Relaxed structures: Fd-3m Lu2Ti2O7(110) on P21/c HfO2(10-1)

1 cell of Lu2Ti2O7(110) on 2 of HfO2(10-1), with [1-10] along [101]; the film is strained by +4.1% and −4.6% in the plane and +0.9% along its normal. The learned potential PET-MAD placed the film on the substrate, for up to three pairs of terminations. DFT then relaxed up to 6 Å on each side of the interface, with the rest of the substrate held and the rest of the film rigid, and the same atoms of each slab alone.

The interface (40 Hf, 24 Lu, 164 O and 24 Ti atoms), relaxed in r2SCAN+rVV10:
252
Lattice="0 6.7011 0 -10.3409 0 0 0 0 56" pbc="T T F"
O -5.58 5.865 6.801
O -0.41 5.865 6.801
Hf -5.343 0.942 7.738
Hf -0.172 0.942 7.738
O -6.394 2.889 7.708
O -1.224 2.889 7.708
O -9.11 2.549 7.922
O -3.94 2.549 7.922
Hf -10.25 4.399 8.116
Hf -5.08 4.399 8.116
O -9.373 6.367 8.76
O -4.202 6.367 8.76
O -6.844 0.722 8.968
O -1.673 0.722 8.968
Hf -7.598 2.687 9.407
Hf -2.427 2.687 9.407
O -6.49 4.677 9.611
O -1.319 4.677 9.611
O -9.009 4.205 9.949
O -3.838 4.205 9.949
Hf -7.963 6.146 10.161
Hf -2.792 6.146 10.161
O -8.628 1.393 10.689
O -3.457 1.393 10.689
O -6.049 2.514 10.882
O -0.878 2.514 10.882
Hf -5.387 4.398 11.525
Hf -0.217 4.398 11.525
O -6.411 6.389 11.678
O -1.241 6.389 11.678
O -9.086 5.922 11.947
O -3.916 5.922 11.947
Hf -10.132 1.22 12.053
Hf -4.962 1.22 12.053
O -9.493 3.136 12.717
O -4.323 3.136 12.717
O -6.908 4.235 12.88
O -1.737 4.235 12.88
Hf -7.542 6.173 13.515
Hf -2.371 6.173 13.515
O -6.504 1.446 13.655
O -1.334 1.446 13.655
O -9.007 0.967 13.917
O -3.837 0.967 13.917
Hf -7.97 2.941 14.057
Hf -2.799 2.941 14.057
O -8.604 4.879 14.692
O -3.433 4.879 14.692
O -6.018 5.977 14.855
O -0.848 5.977 14.855
Hf -5.385 1.214 15.489
Hf -0.214 1.214 15.489
O -6.422 3.188 15.629
O -1.252 3.188 15.629
O -9.089 2.709 15.892
O -3.919 2.709 15.892
Hf -10.127 4.683 16.032
Hf -4.956 4.683 16.032
O -9.493 6.621 16.666
O -4.323 6.621 16.666
O -6.908 1.018 16.829
O -1.737 1.018 16.829
Hf -7.542 2.956 17.463
Hf -2.371 2.956 17.463
O -6.504 4.93 17.604
O -1.334 4.93 17.604
O -9.007 4.452 17.866
O -3.837 4.452 17.866
Hf -7.97 6.426 18.006
Hf -2.799 6.426 18.006
O -8.604 1.662 18.641
O -3.433 1.662 18.641
O -6.018 2.761 18.804
O -0.848 2.761 18.804
Hf -5.385 4.698 19.438
Hf -0.214 4.698 19.438
O -6.422 6.673 19.578
O -1.252 6.673 19.578
O -9.089 6.194 19.841
O -3.919 6.194 19.841
Hf -10.127 1.467 19.981
Hf -4.956 1.467 19.981
O -9.493 3.404 20.615
O -4.323 3.404 20.615
O -6.908 4.503 20.778
O -1.737 4.503 20.778
Hf -7.57 6.427 21.425
Hf -2.369 6.427 21.45
O -6.506 1.702 21.563
O -1.318 1.693 21.573
O -9.018 1.245 21.837
O -3.832 1.234 21.807
Hf -2.785 3.21 21.916
Hf -7.988 3.228 21.984
O -3.473 5.11 22.549
O -8.668 5.129 22.564
O -6.089 6.263 22.835
O -0.965 6.279 22.936
Hf -5.376 1.483 23.367
Hf -0.191 1.47 23.442
O -6.417 3.406 23.533
O -1.246 3.421 23.524
O -3.872 2.977 23.786
O -9.057 2.977 23.876
Hf -5.008 4.934 23.954
Hf -10.085 4.984 24.11
O -4.14 0.16 24.423
O -9.359 0.194 24.473
O -6.636 1.299 24.935
O -1.468 1.407 25.123
Hf -2.433 3.294 25.234
Hf -7.614 3.191 25.493
O -6.376 5.099 25.536
O -1.379 5.1 25.528
O -3.841 4.736 25.763
O -8.878 4.795 25.796
Hf -2.789 6.666 25.839
Hf -7.873 0.032 25.925
O -3.643 1.929 26.281
O -8.564 1.829 26.539
O -6.279 3.067 27.346
Lu -5.242 5.062 27.45
O -6.729 6.622 27.627
Ti -4.805 1.956 27.729
O -3.64 6.613 27.793
O -3.88 3.387 28.364
O -1.797 1.592 28.897
O -1.753 4.887 28.857
O -5.511 1.502 29.438
O -8.859 4.858 29.386
Ti -2.279 6.565 29.413
Lu -7.354 3.188 29.475
Ti -2.292 3.244 29.489
O -5.971 4.854 29.555
Lu -7.337 6.541 29.641
O -8.536 1.529 29.676
O -0.806 6.492 30.712
O -3.543 6.557 30.733
O -0.844 3.315 30.857
Ti -9.956 4.9 30.853
O -3.466 3.143 30.958
Ti -4.836 1.516 31.239
Lu -9.827 1.528 31.277
Lu -4.944 4.845 31.375
O -6.106 2.857 31.538
O -6.093 0.166 31.583
O -8.683 3.563 31.588
O -8.693 6.188 31.602
O -3.892 1.451 32.893
Lu -2.102 3.276 32.888
O -0.589 4.916 32.926
O -8.291 1.517 32.985
O -0.884 1.519 33.02
Ti -7.48 3.222 32.983
O -6.491 4.864 32.991
Ti -7.464 6.519 33.014
O -3.547 4.883 33.055
Lu -2.189 6.536 33.137
O -8.711 6.262 34.449
O -6.141 0.12 34.461
O -6.152 2.904 34.45
O -8.694 3.482 34.459
Lu -10.002 1.521 34.745
Ti -4.844 1.516 34.749
Lu -4.844 4.864 34.747
Ti -10.012 4.871 34.755
O -3.525 0.128 35.046
O -0.968 3.469 35.045
O -3.542 2.913 35.054
O -0.979 6.257 35.056
O -8.756 1.514 36.521
O -5.685 1.544 36.524
O -1.38 1.517 36.526
Lu -7.426 3.195 36.52
Ti -2.262 3.189 36.518
O -9.163 4.856 36.523
O -6.091 4.867 36.523
O -3.133 4.875 36.527
Lu -7.417 6.546 36.517
Ti -2.257 6.545 36.52
O -3.523 0.131 38.002
O -3.54 2.912 37.992
O -0.97 3.471 38.005
O -0.982 6.255 37.994
Lu -10.014 1.513 38.29
Ti -4.841 1.52 38.298
Ti -10.015 4.867 38.293
Lu -4.832 4.871 38.289
O -6.138 0.119 38.588
O -6.15 2.906 38.599
O -8.695 3.478 38.59
O -8.712 6.263 38.597
O -8.303 1.524 40.07
O -3.992 1.506 40.066
O -0.921 1.516 40.066
Ti -7.428 3.195 40.063
Lu -2.246 3.196 40.061
O -6.55 4.867 40.069
O -3.586 4.864 40.065
O -0.515 4.894 40.067
Ti -7.432 6.54 40.061
Lu -2.256 6.545 40.064
O -6.141 0.12 41.548
O -6.152 2.904 41.537
O -8.694 3.482 41.545
O -8.711 6.262 41.535
Lu -10.002 1.521 41.832
Ti -4.844 1.516 41.836
Ti -10.012 4.871 41.842
Lu -4.844 4.864 41.833
O -3.525 0.128 42.133
O -3.542 2.913 42.141
O -0.968 3.469 42.131
O -0.979 6.257 42.142
O -3.02 4.868 43.54
O -8.687 1.518 43.567
O -5.673 1.528 43.65
O -1.349 1.518 43.586
Lu -7.278 3.15 43.607
Ti -2.331 3.183 43.593
Ti -2.331 6.561 43.596
O -9.044 4.864 43.703
O -5.997 4.866 43.679
Lu -7.242 6.612 43.689
O -0.935 3.516 45.009
O -0.933 6.224 45.014
O -3.528 0.142 45.07
O -3.528 2.89 45.067
Lu -10.149 1.518 45.15
Ti -10.01 4.867 45.281
Ti -4.782 1.524 45.702
Lu -4.982 4.862 45.715
O -6.107 0.082 45.792
O -6.103 2.947 45.814
O -8.759 3.295 45.822
O -8.75 6.446 45.811
O -0.76 1.516 47.04
Lu -2.24 3.192 47.068
O -0.592 4.867 47.092
Lu -2.24 6.541 47.06
O -3.481 4.867 47.181
O -3.735 1.518 47.253
Ti -7.598 3.24 47.27
Ti -7.599 6.495 47.271
O -6.674 4.87 47.442
O -7.292 1.517 47.824
O -8.9 3.471 48.598
O -8.902 6.258 48.59
Lu -10.137 1.512 48.849
Ti -0.073 4.864 48.796
O -1.092 3.32 49.139
O -1.087 6.411 49.142

The strained slab of Fd-3m Lu2Ti2O7(110) alone (24 Lu, 84 O and 24 Ti atoms), relaxed in r2SCAN+rVV10:
132
Lattice="0 6.7011 0 -10.3409 0 0 0 0 35.84" pbc="T T F"
O -6.284 3.067 7.141
O -6.287 6.674 7.141
Lu -5.033 4.873 7.385
Ti -5.263 1.52 7.461
O -3.765 0.079 7.671
O -3.767 2.962 7.676
O -2.046 4.869 8.435
O -1.528 1.522 8.81
Ti -2.435 3.163 8.976
O -8.874 4.872 9.01
Ti -2.433 6.579 8.979
O -8.626 1.521 9.122
O -5.776 1.52 9.161
Lu -7.403 3.195 9.225
O -5.942 4.872 9.21
Lu -7.403 6.549 9.219
O -3.59 3.119 10.434
O -3.6 6.628 10.422
Lu -10.166 1.514 10.534
O -0.938 3.416 10.472
Ti -9.963 4.875 10.536
O -0.935 6.321 10.456
Ti -4.83 1.521 10.954
Lu -4.963 4.874 11.079
O -6.107 0.162 11.212
O -6.104 2.884 11.208
O -8.701 3.495 11.167
O -8.702 6.253 11.166
O -3.856 1.517 12.518
O -0.83 1.519 12.565
Ti -7.495 3.213 12.626
Lu -2.06 3.267 12.552
O -6.492 4.874 12.642
O -0.516 4.881 12.579
Ti -7.497 6.533 12.623
Lu -2.088 6.496 12.627
O -8.195 1.522 12.697
O -3.505 4.87 12.663
O -6.137 0.124 14.087
O -6.149 2.908 14.077
O -8.691 3.485 14.085
O -8.707 6.266 14.075
Lu -9.999 1.524 14.372
Ti -4.841 1.52 14.375
Ti -10.008 4.874 14.381
Lu -4.84 4.867 14.373
O -3.521 0.131 14.672
O -3.538 2.916 14.68
O -0.964 3.473 14.671
O -0.976 6.26 14.682
O -8.753 1.517 16.148
O -5.682 1.547 16.15
Lu -7.423 3.198 16.146
Ti -2.259 3.193 16.144
O -9.159 4.86 16.149
O -6.088 4.87 16.149
Lu -7.413 6.55 16.143
Ti -2.254 6.549 16.146
O -1.376 1.52 16.152
O -3.129 4.878 16.153
O -3.52 0.135 17.628
O -3.537 2.915 17.618
O -0.967 3.474 17.631
O -0.978 6.258 17.62
Lu -10.011 1.517 17.916
Ti -4.838 1.524 17.925
Ti -10.012 4.87 17.919
Lu -4.829 4.875 17.915
O -6.135 0.122 18.214
O -6.146 2.909 18.225
O -8.692 3.482 18.216
O -8.709 6.267 18.223
O -8.3 1.527 19.696
O -3.989 1.509 19.692
O -0.917 1.52 19.692
Ti -7.424 3.198 19.69
Lu -2.243 3.199 19.687
O -6.547 4.871 19.696
O -3.582 4.868 19.691
O -0.511 4.897 19.693
Ti -7.429 6.543 19.688
Lu -2.252 6.548 19.69
O -6.137 0.124 21.174
O -6.149 2.908 21.163
O -8.691 3.485 21.172
O -8.707 6.266 21.162
Lu -9.999 1.524 21.458
Ti -4.841 1.52 21.462
Ti -10.008 4.874 21.468
Lu -4.84 4.867 21.459
O -3.521 0.131 21.759
O -3.538 2.916 21.767
O -0.964 3.473 21.757
O -0.976 6.26 21.768
O -8.683 1.521 23.193
O -1.346 1.521 23.213
Lu -7.275 3.153 23.233
Ti -2.328 3.186 23.219
O -3.017 4.871 23.166
Ti -2.328 6.564 23.222
O -5.669 1.532 23.276
O -9.041 4.868 23.329
O -5.993 4.87 23.305
Lu -7.239 6.615 23.315
O -0.931 3.52 24.635
O -0.93 6.228 24.64
O -3.525 0.145 24.696
O -3.525 2.894 24.693
Lu -10.145 1.522 24.776
Ti -10.007 4.871 24.907
Ti -4.779 1.527 25.328
Lu -4.979 4.865 25.341
O -6.104 0.085 25.418
O -6.099 2.951 25.44
O -8.756 3.298 25.448
O -8.746 6.449 25.437
O -0.757 1.519 26.666
Lu -2.236 3.195 26.694
O -0.589 4.871 26.718
Lu -2.237 6.544 26.686
O -3.478 4.87 26.808
O -3.731 1.522 26.879
Ti -7.595 3.243 26.896
Ti -7.595 6.499 26.897
O -6.67 4.873 27.068
O -7.288 1.52 27.451
O -8.897 3.475 28.224
O -8.898 6.262 28.216
Ti -0.069 4.867 28.422
Lu -10.134 1.515 28.475
O -1.088 3.323 28.765
O -1.084 6.415 28.768
